Relaxed surfaces of Ti3MnB4 (Pmmm)

Miller indices refer to the conventional cell with roughly a = 3.0 Å, b = 3.2 Å, c = 8.1 Å. A slab's termination, or an adsorbate's site, needn't be the most stable one. Unless it was free, the lattice is the bulk crystal's, which may come from another functional.

A (010) slab (24 B, 6 Mn and 18 Ti atoms), relaxed in RPBE:
48
Lattice="3.0451 0 0 0 16.4231 0 0 0 24.2773" pbc="T T F"
Ti 1.523 5.642 7.405
Ti 0 8.16 7.42
Ti 1.523 2.743 7.551
Mn 0 12.311 8.799
B 1.523 0.859 8.872
B 0 1.742 8.896
Mn 0 4.079 8.9
B 0 6.41 8.932
B 1.523 7.333 8.931
B 1.523 9.153 8.85
B 0 9.976 8.942
B 1.523 15.524 8.947
B 0 14.679 9.046
Ti 0 -0.001 10.528
Ti 1.523 2.605 10.543
Ti 0 8.209 10.533
Ti 1.523 13.817 10.526
Ti 1.523 5.587 10.552
Ti 1.523 10.818 10.558
B 1.523 0.876 12.137
B 0 1.796 12.129
Mn 0 4.091 12.093
B 0 6.401 12.143
B 1.523 7.318 12.149
B 1.523 9.087 12.14
B 0 10.007 12.148
B 0 14.613 12.134
B 1.523 15.529 12.129
Mn 0 12.302 12.184
Ti 1.523 2.607 13.719
Ti 0 8.21 13.75
Ti 1.523 10.817 13.734
Ti 1.523 13.798 13.725
Ti 0 16.42 13.744
Ti 1.523 5.606 13.751
B 0 6.468 15.232
B 0 1.765 15.336
B 1.523 7.312 15.33
B 0 14.621 15.346
B 1.523 15.544 15.347
B 1.523 0.941 15.427
B 1.523 9.071 15.405
B 0 9.953 15.381
Mn 0 12.29 15.377
Mn 0 4.1 15.478
Ti 1.523 10.954 16.727
Ti 1.523 13.853 16.872
Ti 0 16.372 16.857

A (010) slab with H added as an adsorbate (48 B, 1 H, 12 Mn and 36 Ti atoms, net moment 0.9 μB), relaxed in RPBE with the first 58 atoms held:
97
Lattice="6.0903 0 0 0 16.4231 0 0 0 24.2773" pbc="T T F"
Ti 1.523 5.642 6.155
Ti 4.568 5.642 6.155
Ti 0 8.16 6.17
Ti 3.045 8.16 6.17
Ti 1.523 2.743 6.301
Ti 4.568 2.743 6.301
Mn 0 12.311 7.549
Mn 3.045 12.311 7.549
B 1.523 0.859 7.622
B 4.568 0.859 7.622
B 0 1.742 7.646
B 3.045 1.742 7.646
B 1.523 9.153 7.6
B 4.568 9.153 7.6
Mn 0 4.079 7.65
Mn 3.045 4.079 7.65
B 0 6.41 7.682
B 3.045 6.41 7.682
B 1.523 7.333 7.681
B 4.568 7.333 7.681
B 0 9.976 7.692
B 3.045 9.976 7.692
B 1.523 15.524 7.697
B 4.568 15.524 7.697
B 0 14.679 7.796
B 3.045 14.679 7.796
Ti 0 -0.001 9.278
Ti 3.045 -0.001 9.278
Ti 1.523 2.605 9.293
Ti 4.568 2.605 9.293
Ti 1.523 5.587 9.302
Ti 4.568 5.587 9.302
Ti 0 8.209 9.283
Ti 3.045 8.209 9.283
Ti 1.523 10.818 9.308
Ti 4.568 10.818 9.308
Ti 1.523 13.817 9.276
Ti 4.568 13.817 9.276
Mn 0 4.091 10.843
Mn 3.045 4.091 10.843
B 1.523 0.876 10.887
B 4.568 0.876 10.887
B 0 1.796 10.879
B 3.045 1.796 10.879
B 0 6.401 10.893
B 3.045 6.401 10.893
B 1.523 7.318 10.899
B 4.568 7.318 10.899
B 1.523 9.087 10.89
B 4.568 9.087 10.89
B 0 10.007 10.898
B 3.045 10.007 10.898
Mn 0 12.302 10.934
Mn 3.045 12.302 10.934
B 0 14.613 10.884
B 3.045 14.613 10.884
B 1.523 15.529 10.879
B 4.568 15.529 10.879
Ti 1.523 2.605 12.472
Ti 4.568 2.604 12.472
Ti 1.523 5.603 12.499
Ti 4.568 5.603 12.499
Ti 0 8.209 12.501
Ti 3.045 8.209 12.501
Ti 1.523 10.816 12.486
Ti 4.568 10.816 12.486
Ti 1.523 13.793 12.47
Ti 4.568 13.799 12.471
Ti 3.048 16.421 12.492
Ti 6.088 16.421 12.492
B 0 6.466 13.981
B 3.045 6.466 13.981
B 3.046 1.763 14.091
B 6.089 1.763 14.091
B 1.523 7.311 14.079
B 4.568 7.309 14.08
B 0.001 9.952 14.134
B 3.044 9.952 14.134
Mn 0 12.289 14.132
Mn 3.045 12.289 14.132
B 0.001 14.621 14.088
B 3.044 14.621 14.088
B 1.523 15.54 14.061
B 4.568 15.551 14.104
B 1.523 0.941 14.181
B 4.568 0.949 14.198
Mn 0 4.101 14.231
Mn 3.045 4.101 14.231
B 1.523 9.071 14.158
B 4.568 9.068 14.154
Ti 4.568 10.938 15.482
Ti 1.523 10.969 15.479
Ti 4.568 13.818 15.592
Ti 1.523 13.9 15.634
Ti 0.027 16.35 15.6
Ti 3.018 16.35 15.6
H 1.523 15.669 16.772

A (010) slab (48 B, 12 Mn and 36 Ti atoms), relaxed in RPBE with the first 58 atoms held:
96
Lattice="6.0903 0 0 0 16.4231 0 0 0 24.2773" pbc="T T F"
Ti 1.523 5.642 6.155
Ti 4.568 5.642 6.155
Ti 0 8.16 6.17
Ti 3.045 8.16 6.17
Ti 1.523 2.743 6.301
Ti 4.568 2.743 6.301
Mn 0 12.311 7.549
Mn 3.045 12.311 7.549
B 1.523 0.859 7.622
B 4.568 0.859 7.622
B 0 1.742 7.646
B 3.045 1.742 7.646
B 1.523 9.153 7.6
B 4.568 9.153 7.6
Mn 0 4.079 7.65
Mn 3.045 4.079 7.65
B 0 6.41 7.682
B 3.045 6.41 7.682
B 1.523 7.333 7.681
B 4.568 7.333 7.681
B 0 9.976 7.692
B 3.045 9.976 7.692
B 1.523 15.524 7.697
B 4.568 15.524 7.697
B 0 14.679 7.796
B 3.045 14.679 7.796
Ti 0 -0.001 9.278
Ti 3.045 -0.001 9.278
Ti 1.523 2.605 9.293
Ti 4.568 2.605 9.293
Ti 1.523 5.587 9.302
Ti 4.568 5.587 9.302
Ti 0 8.209 9.283
Ti 3.045 8.209 9.283
Ti 1.523 10.818 9.308
Ti 4.568 10.818 9.308
Ti 1.523 13.817 9.276
Ti 4.568 13.817 9.276
Mn 0 4.091 10.843
Mn 3.045 4.091 10.843
B 1.523 0.876 10.887
B 4.568 0.876 10.887
B 0 1.796 10.879
B 3.045 1.796 10.879
B 0 6.401 10.893
B 3.045 6.401 10.893
B 1.523 7.318 10.899
B 4.568 7.318 10.899
B 1.523 9.087 10.89
B 4.568 9.087 10.89
B 0 10.007 10.898
B 3.045 10.007 10.898
Mn 0 12.302 10.934
Mn 3.045 12.302 10.934
B 0 14.613 10.884
B 3.045 14.613 10.884
B 1.523 15.529 10.879
B 4.568 15.529 10.879
Ti 1.523 2.608 12.469
Ti 4.568 2.608 12.469
Ti 1.523 5.606 12.502
Ti 4.568 5.605 12.501
Ti 0 8.21 12.5
Ti 3.045 8.21 12.5
Ti 1.523 10.818 12.483
Ti 4.568 10.818 12.483
Ti 1.523 13.798 12.476
Ti 4.568 13.798 12.476
Ti 0 16.42 12.495
Ti 3.045 16.42 12.495
B 0 6.468 13.983
B 3.045 6.468 13.983
B 0 1.765 14.086
B 3.045 1.765 14.086
B 1.523 7.313 14.08
B 4.568 7.313 14.079
B 0 9.955 14.132
B 3.045 9.955 14.132
Mn 0 12.29 14.126
Mn 3.045 12.29 14.126
B 0 14.621 14.096
B 3.045 14.621 14.096
B 1.523 15.545 14.097
B 4.568 15.545 14.097
B 1.523 0.942 14.178
B 4.568 0.941 14.177
Mn 0 4.1 14.23
Mn 3.045 4.1 14.23
B 1.523 9.073 14.154
B 4.568 9.072 14.154
Ti 1.523 10.957 15.478
Ti 4.568 10.957 15.477
Ti 1.523 13.852 15.623
Ti 4.568 13.853 15.623
Ti 0 16.373 15.607
Ti 3.045 16.373 15.607
